Relaxed structures from a DFT study of Be on In's site at the P core of the 30° Shockley partial in InP (F-43m)

They can include metastable forms and reference structures, such as a clean host or a free molecule. Learned potentials proposed many of the starting structures, and made any amorphous part.

Carriers that the clean core traps (288 In and 288 P atoms, charge +2), relaxed in r2SCAN:
576
Lattice="22.3452 -20.4671 0.9988 21.172 20.4671 -0.9253 0 0 16.707" pbc="T T T"
P 13.007 9.784 -0.402
P 27.512 9.781 -0.254
In 15.434 10.626 -0.278
In 29.906 10.647 -0.34
P 15.465 13.193 -0.26
In 17.968 3.836 -0.151
P 17.895 6.388 -0.225
P 25.141 6.375 -0.188
In 20.312 7.227 -0.188
In 27.54 7.23 -0.246
P 20.284 9.782 -0.207
In 22.697 10.628 -0.202
P 22.699 13.184 -0.166
In 17.892 14.037 -0.18
In 25.105 14.036 -0.2
P 22.809 2.966 -0.1
In 25.207 3.823 -0.122
P 17.963 16.6 -0.093
P 25.129 16.59 -0.119
In 20.39 17.468 -0.067
In 15.861 0.442 0.038
In 22.941 0.414 0.037
P 13.524 -0.48 0.141
In 20.703 -2.984 0.175
In 13.55 -3.033 0.293
In 27.993 -2.994 0.252
P 30.526 -7.238 0.399
P 32.97 -3.756 0.388
In 11.177 -6.564 0.482
In 32.945 -6.349 0.493
P 11.227 -4.05 0.493
P 8.738 -7.282 0.619
In 6.347 -3.008 0.736
In 35.413 -2.971 0.83
P 6.391 -0.445 0.87
In 4.058 0.467 0.988
P 42.942 -0.439 1.084
In 40.551 0.43 1.14
P 35.646 -0.417 1.233
P 4.407 3.001 1.241
In 6.861 3.829 1.304
P 6.921 6.386 1.422
In 35.961 3.922 1.501
P 35.977 6.459 1.55
P 9.975 -0.638 1.629
In 9.36 7.197 1.62
P 11.893 2.92 1.719
P 33.547 3.154 1.719
In 31.141 7.296 1.706
P 31.133 9.836 1.731
In 11.794 10.656 1.668
In 14.303 3.823 1.847
P 14.245 6.38 1.767
P 28.76 6.396 1.836
P 16.653 9.787 1.821
In 26.309 10.63 1.842
In 28.803 3.845 1.903
P 21.524 6.376 1.909
In 16.668 7.227 1.853
In 23.932 7.225 1.901
P 23.903 9.78 1.885
In 19.074 10.63 1.879
P 19.091 13.191 1.912
P 26.305 13.184 1.874
In 21.507 14.043 1.93
P 19.184 2.975 1.959
P 26.421 2.968 1.97
In 21.594 3.823 1.978
P 21.565 16.602 2.018
In 23.978 17.468 1.994
P 31.31 -0.454 2.079
P 24.178 -0.444 2.124
In 12.244 0.409 2.144
In 19.351 0.427 2.142
In 26.569 0.418 2.097
In 33.545 0.676 2.141
In 21.943 -16.616 2.239
P 16.951 -0.426 2.189
P 19.529 -17.481 2.281
P 22.007 -14.06 2.329
In 24.425 -13.211 2.338
In 21.997 -6.391 2.342
P 21.93 -3.837 2.268
In 17.104 -2.979 2.301
In 24.341 -2.996 2.28
In 17.215 -13.176 2.389
P 24.446 -10.652 2.372
P 17.205 -10.629 2.422
In 19.616 -9.786 2.373
In 26.867 -9.812 2.42
P 19.585 -7.233 2.358
P 26.857 -7.249 2.391
In 14.754 -6.399 2.446
P 14.71 -3.845 2.408
P 29.237 -3.841 2.372
In 31.659 -2.99 2.427
In 29.278 -6.408 2.468
In 9.963 -3.102 2.475
P 31.726 -10.693 2.566
In 12.376 -9.81 2.563
P 12.358 -7.264 2.607
P 34.163 -7.23 2.606
In 7.533 -6.435 2.716
In 36.598 -6.417 2.82
P 7.559 -3.886 2.774
In 7.823 0.428 2.801
P 36.659 -3.849 2.901
In 39.109 -3.018 3.002
P 2.965 -0.439 3.093
In 0.578 0.436 3.146
P 39.361 -0.463 3.218
In 37.001 0.417 3.295
P 8.135 2.927 3.376
P 37.114 2.981 3.552
In 10.593 3.72 3.747
P 10.584 6.305 3.73
In 34.779 7.286 3.657
In 32.342 4.007 3.813
P 32.349 6.523 3.798
In 13.001 7.205 3.837
P 13.006 9.781 3.776
In 29.925 10.66 3.833
In 27.549 7.244 3.927
P 27.524 9.796 3.922
In 15.431 10.629 3.901
P 15.456 13.197 3.921
P 15.527 2.969 3.973
P 30.017 2.985 3.984
In 17.952 3.817 4.031
P 17.887 6.375 3.953
P 25.151 6.38 3.987
In 20.305 7.223 3.99
P 20.286 9.781 3.968
In 22.699 10.634 3.975
P 22.714 13.193 4.008
In 17.884 14.035 4.002
In 25.123 14.052 3.976
P 22.816 2.969 4.074
In 25.212 3.827 4.053
P 17.944 16.596 4.097
P 25.189 16.613 4.055
In 20.369 17.46 4.115
P 27.735 -0.459 4.222
P 20.59 -0.436 4.217
In 15.662 0.425 4.239
In 22.982 0.419 4.207
In 30.095 0.424 4.162
P 23.129 -17.475 4.326
In 25.553 -16.614 4.335
In 18.344 -16.611 4.381
P 25.628 -14.058 4.431
In 20.807 -13.201 4.424
P 23.209 -7.242 4.438
In 18.381 -6.39 4.449
P 18.321 -3.838 4.382
P 25.565 -3.849 4.388
In 20.721 -2.988 4.352
In 27.981 -3.007 4.434
P 13.223 -0.435 4.369
P 18.395 -14.055 4.465
In 28.054 -13.216 4.501
P 28.089 -10.652 4.52
P 20.815 -10.644 4.46
In 16.006 -9.79 4.522
In 23.231 -9.799 4.457
P 15.977 -7.242 4.517
In 25.627 -6.407 4.468
In 13.476 -2.985 4.475
P 13.604 -10.646 4.618
In 30.516 -9.812 4.634
P 30.528 -7.235 4.576
P 32.983 -3.758 4.564
In 11.114 -6.355 4.669
In 32.949 -6.351 4.669
P 11.058 -3.766 4.686
P 8.734 -7.257 4.795
In 6.434 -2.999 4.904
In 35.442 -3.006 4.992
P 6.732 -0.44 4.994
In 4.288 0.426 5.129
P 42.876 -0.446 5.279
In 40.497 0.434 5.348
In 33.548 0.669 5.325
P 35.785 -0.465 5.385
P 4.444 2.98 5.407
In 6.884 3.813 5.461
P 6.932 6.375 5.584
In 35.974 3.921 5.654
P 35.98 6.457 5.731
In 9.364 7.197 5.788
In 11.795 10.658 5.845
P 11.842 2.885 5.926
P 33.569 3.131 5.857
P 14.23 6.357 5.948
In 31.137 7.304 5.908
P 31.131 9.841 5.914
In 14.274 3.792 6.036
P 28.757 6.399 6.013
In 16.657 7.213 6.029
P 16.649 9.776 5.995
In 26.307 10.625 6.018
P 19.19 2.975 6.132
P 26.417 2.968 6.149
In 28.797 3.849 6.057
P 21.526 6.376 6.083
In 23.933 7.224 6.073
P 23.902 9.778 6.06
In 19.071 10.623 6.054
P 19.094 13.184 6.084
P 26.298 13.177 6.056
In 21.51 14.041 6.102
P 31.436 -0.409 6.228
In 21.598 3.823 6.152
P 21.573 16.601 6.184
In 23.985 17.476 6.152
P 16.971 -0.436 6.285
P 24.164 -0.446 6.321
In 19.364 0.426 6.276
In 26.551 0.418 6.304
In 21.933 -16.611 6.42
P 19.517 -17.478 6.462
P 22.002 -14.056 6.507
In 24.419 -13.2 6.517
P 24.446 -10.643 6.548
P 19.584 -7.233 6.543
In 21.995 -6.393 6.524
P 14.711 -3.854 6.534
P 21.928 -3.838 6.455
P 29.254 -3.827 6.546
In 17.103 -2.986 6.457
In 24.338 -2.997 6.462
In 17.217 -13.176 6.566
P 17.206 -10.628 6.607
In 19.616 -9.787 6.554
In 26.869 -9.804 6.6
P 26.864 -7.241 6.568
In 14.759 -6.406 6.603
In 29.286 -6.397 6.645
In 31.675 -2.955 6.592
In 12.104 0.401 6.565
P 31.728 -10.692 6.74
In 12.376 -9.815 6.698
P 12.361 -7.271 6.696
P 34.162 -7.229 6.785
In 7.527 -6.45 6.904
In 9.927 -3.101 6.915
In 36.595 -6.411 7.006
P 7.528 -3.904 6.995
P 36.645 -3.841 7.101
In 39.091 -3.001 7.188
P 2.999 -0.429 7.184
In 7.68 0.445 7.227
In 0.606 0.436 7.267
P 39.281 -0.441 7.424
In 36.905 0.478 7.531
P 8.09 2.963 7.578
P 9.932 -0.629 7.74
P 37.099 3.019 7.739
In 34.767 7.299 7.833
In 10.561 3.74 7.943
P 10.575 6.319 7.909
In 32.35 3.914 7.969
P 32.362 6.458 7.968
In 12.997 7.209 8.014
P 13.007 9.783 7.952
In 29.906 10.647 8.013
P 15.556 2.975 8.146
P 17.895 6.388 8.129
In 27.54 7.23 8.107
P 20.284 9.782 8.146
P 27.512 9.781 8.1
In 15.434 10.626 8.075
P 15.465 13.193 8.094
P 29.999 3.004 8.154
In 17.968 3.836 8.203
In 25.207 3.823 8.231
P 25.141 6.375 8.165
In 20.312 7.227 8.166
In 22.697 10.628 8.152
P 22.699 13.184 8.187
In 17.892 14.037 8.173
In 25.105 14.036 8.153
P 25.129 16.59 8.234
In 30.183 0.468 8.288
P 22.809 2.966 8.254
P 17.963 16.6 8.26
In 20.39 17.468 8.287
P 20.539 -0.432 8.401
P 27.806 -0.442 8.384
In 15.861 0.442 8.392
In 22.941 0.414 8.39
P 23.139 -17.476 8.492
In 25.565 -16.616 8.494
In 20.703 -2.984 8.529
P 13.523 -0.48 8.495
In 18.343 -16.607 8.565
P 18.396 -14.052 8.644
P 25.632 -14.059 8.597
In 20.808 -13.2 8.604
P 20.82 -10.644 8.637
In 23.235 -9.798 8.636
P 23.216 -7.24 8.615
In 18.366 -6.385 8.628
In 25.633 -6.4 8.644
P 18.297 -3.83 8.561
P 25.578 -3.841 8.563
In 13.55 -3.033 8.647
In 27.993 -2.994 8.606
In 28.062 -13.228 8.668
P 28.09 -10.661 8.694
In 15.99 -9.785 8.7
P 15.957 -7.232 8.698
P 32.97 -3.756 8.741
P 13.577 -10.619 8.795
In 30.516 -9.816 8.81
P 30.526 -7.238 8.753
In 11.177 -6.564 8.836
In 32.945 -6.349 8.847
P 11.227 -4.05 8.847
P 8.738 -7.282 8.973
In 6.347 -3.008 9.089
In 35.413 -2.97 9.184
P 6.391 -0.445 9.224
In 4.059 0.467 9.342
P 42.942 -0.439 9.437
In 40.551 0.43 9.493
P 35.646 -0.417 9.587
P 4.407 3.001 9.595
In 6.861 3.829 9.657
P 6.921 6.386 9.775
In 35.96 3.922 9.855
P 35.977 6.459 9.903
P 9.975 -0.638 9.984
In 9.36 7.197 9.973
In 11.794 10.656 10.022
P 11.893 2.92 10.072
P 33.547 3.154 10.072
P 14.245 6.38 10.12
In 31.141 7.296 10.06
P 31.133 9.836 10.084
In 14.303 3.823 10.2
P 28.76 6.396 10.189
In 16.668 7.227 10.206
P 16.653 9.787 10.175
P 23.903 9.78 10.238
In 19.074 10.63 10.232
In 26.309 10.63 10.196
P 26.305 13.184 10.228
P 19.184 2.975 10.313
P 26.421 2.968 10.324
In 21.594 3.823 10.332
In 28.803 3.845 10.256
P 21.524 6.376 10.262
In 23.932 7.225 10.254
P 19.091 13.191 10.265
In 21.507 14.043 10.284
In 23.978 17.468 10.348
P 31.31 -0.454 10.432
P 21.565 16.602 10.372
P 16.951 -0.426 10.542
P 24.178 -0.444 10.478
In 12.244 0.409 10.497
In 19.351 0.427 10.496
In 26.569 0.418 10.451
In 33.546 0.676 10.496
P 19.529 -17.481 10.634
In 21.943 -16.616 10.592
P 21.93 -3.837 10.622
In 24.341 -2.996 10.634
P 22.007 -14.06 10.683
In 17.215 -13.176 10.743
In 24.425 -13.211 10.692
P 24.446 -10.652 10.725
In 19.616 -9.786 10.727
P 19.585 -7.233 10.711
P 26.857 -7.249 10.745
In 21.997 -6.391 10.696
P 29.237 -3.841 10.725
In 17.104 -2.978 10.655
P 17.205 -10.629 10.775
In 26.867 -9.812 10.773
In 14.754 -6.399 10.799
In 29.278 -6.408 10.822
P 14.71 -3.845 10.761
In 9.963 -3.102 10.829
In 31.659 -2.99 10.78
P 31.726 -10.693 10.919
In 12.376 -9.81 10.916
P 12.358 -7.264 10.96
P 34.163 -7.23 10.96
In 7.533 -6.435 11.069
P 7.559 -3.886 11.128
In 36.598 -6.417 11.173
In 7.823 0.428 11.154
P 36.659 -3.849 11.255
In 39.109 -3.018 11.355
P 2.965 -0.439 11.446
In 0.578 0.436 11.499
P 39.361 -0.463 11.571
In 37.001 0.416 11.648
P 8.135 2.927 11.73
P 37.114 2.981 11.905
In 34.779 7.286 12.01
In 10.593 3.72 12.1
P 10.584 6.305 12.084
P 13.006 9.781 12.13
In 32.342 4.007 12.167
P 32.349 6.523 12.152
In 13.001 7.205 12.191
In 29.925 10.66 12.186
P 15.527 2.969 12.326
P 30.017 2.985 12.337
P 17.887 6.375 12.307
P 25.151 6.38 12.34
In 20.305 7.223 12.344
In 27.549 7.244 12.281
P 20.286 9.781 12.322
P 27.524 9.796 12.275
In 15.431 10.629 12.254
In 22.699 10.634 12.329
P 15.456 13.197 12.275
In 25.123 14.052 12.329
P 22.816 2.969 12.428
In 17.952 3.817 12.385
In 25.212 3.827 12.406
P 22.714 13.193 12.362
In 17.884 14.035 12.356
P 25.189 16.613 12.409
In 30.094 0.424 12.516
P 17.944 16.596 12.45
In 20.369 17.46 12.469
P 27.735 -0.459 12.575
P 20.59 -0.436 12.571
In 15.662 0.425 12.593
In 22.982 0.42 12.561
P 23.129 -17.475 12.679
In 18.344 -16.611 12.735
In 25.553 -16.614 12.689
P 18.321 -3.838 12.736
P 25.565 -3.849 12.741
In 20.721 -2.988 12.705
P 13.223 -0.435 12.723
P 18.395 -14.055 12.818
P 25.628 -14.058 12.785
In 20.807 -13.201 12.777
P 20.815 -10.644 12.813
In 23.231 -9.799 12.81
P 23.209 -7.242 12.792
In 18.381 -6.39 12.803
In 25.627 -6.407 12.822
In 13.476 -2.985 12.828
In 27.981 -3.007 12.788
In 28.054 -13.216 12.855
P 28.089 -10.652 12.873
In 16.006 -9.79 12.875
P 15.977 -7.242 12.87
P 30.528 -7.235 12.929
P 32.983 -3.758 12.918
P 13.604 -10.646 12.971
In 30.516 -9.812 12.988
In 11.114 -6.355 13.022
In 32.949 -6.351 13.023
P 11.058 -3.766 13.04
P 8.734 -7.257 13.149
In 6.434 -2.999 13.257
In 35.442 -3.006 13.345
P 6.732 -0.44 13.347
In 4.288 0.426 13.483
P 42.876 -0.446 13.632
P 35.785 -0.465 13.739
In 40.497 0.434 13.702
In 33.548 0.669 13.677
P 4.444 2.98 13.76
In 6.884 3.813 13.814
P 6.932 6.375 13.938
In 35.974 3.921 14.007
P 35.98 6.457 14.085
In 9.364 7.197 14.142
P 33.569 3.131 14.211
In 11.795 10.658 14.198
P 11.842 2.885 14.28
P 14.23 6.357 14.302
In 31.137 7.304 14.262
P 16.649 9.776 14.349
P 31.131 9.841 14.268
In 14.274 3.792 14.389
In 28.797 3.849 14.411
P 21.526 6.376 14.436
P 28.757 6.399 14.366
In 16.657 7.213 14.382
In 23.933 7.224 14.427
P 23.902 9.778 14.414
In 19.071 10.623 14.408
In 26.307 10.625 14.371
P 19.094 13.184 14.438
P 26.298 13.177 14.41
P 19.19 2.975 14.486
P 26.417 2.968 14.502
In 21.598 3.823 14.506
In 21.51 14.041 14.455
P 21.573 16.601 14.538
In 23.985 17.476 14.506
P 16.971 -0.436 14.638
P 31.437 -0.409 14.582
In 19.364 0.426 14.629
P 24.164 -0.446 14.675
In 26.551 0.418 14.658
P 19.517 -17.478 14.815
In 21.933 -16.611 14.774
P 21.928 -3.838 14.808
In 17.103 -2.986 14.81
In 24.338 -2.997 14.816
P 22.002 -14.056 14.861
In 17.217 -13.176 14.92
In 24.419 -13.2 14.87
P 24.446 -10.643 14.902
In 19.616 -9.787 14.908
P 19.584 -7.233 14.896
P 26.864 -7.241 14.921
In 21.995 -6.393 14.877
P 14.711 -3.854 14.888
P 29.254 -3.827 14.899
In 31.675 -2.955 14.946
In 12.104 0.401 14.918
P 17.206 -10.628 14.96
In 26.869 -9.804 14.953
P 12.361 -7.271 15.049
In 14.759 -6.406 14.957
In 29.286 -6.397 14.998
P 31.728 -10.693 15.093
In 12.376 -9.815 15.052
P 34.162 -7.229 15.139
In 7.527 -6.45 15.257
P 7.528 -3.905 15.348
In 9.927 -3.101 15.269
In 36.595 -6.411 15.359
P 36.645 -3.841 15.454
In 39.091 -3.001 15.542
P 2.999 -0.429 15.537
In 0.606 0.436 15.62
In 7.68 0.445 15.581
P 39.281 -0.441 15.778
In 36.905 0.478 15.884
P 8.09 2.963 15.932
P 9.931 -0.629 16.095
P 37.099 3.019 16.092
In 34.767 7.299 16.186
In 10.561 3.74 16.296
In 32.35 3.914 16.323
P 10.575 6.319 16.263
P 32.362 6.458 16.321
In 12.997 7.209 16.367
P 15.556 2.975 16.499
P 29.999 3.004 16.508
In 30.183 0.468 16.641
P 27.806 -0.442 16.737
P 23.139 -17.476 16.846
In 25.565 -16.616 16.848
P 20.539 -0.432 16.754
In 18.343 -16.607 16.919
P 18.297 -3.83 16.915
P 25.578 -3.841 16.917
P 18.395 -14.052 16.998
P 25.632 -14.059 16.95
In 20.808 -13.2 16.957
In 28.061 -13.228 17.021
P 28.09 -10.661 17.047
P 20.82 -10.644 16.991
In 23.235 -9.798 16.99
P 23.216 -7.24 16.969
In 18.366 -6.385 16.981
In 25.633 -6.4 16.998
P 13.577 -10.619 17.149
In 15.99 -9.785 17.053
P 15.957 -7.232 17.051
In 30.516 -9.816 17.163
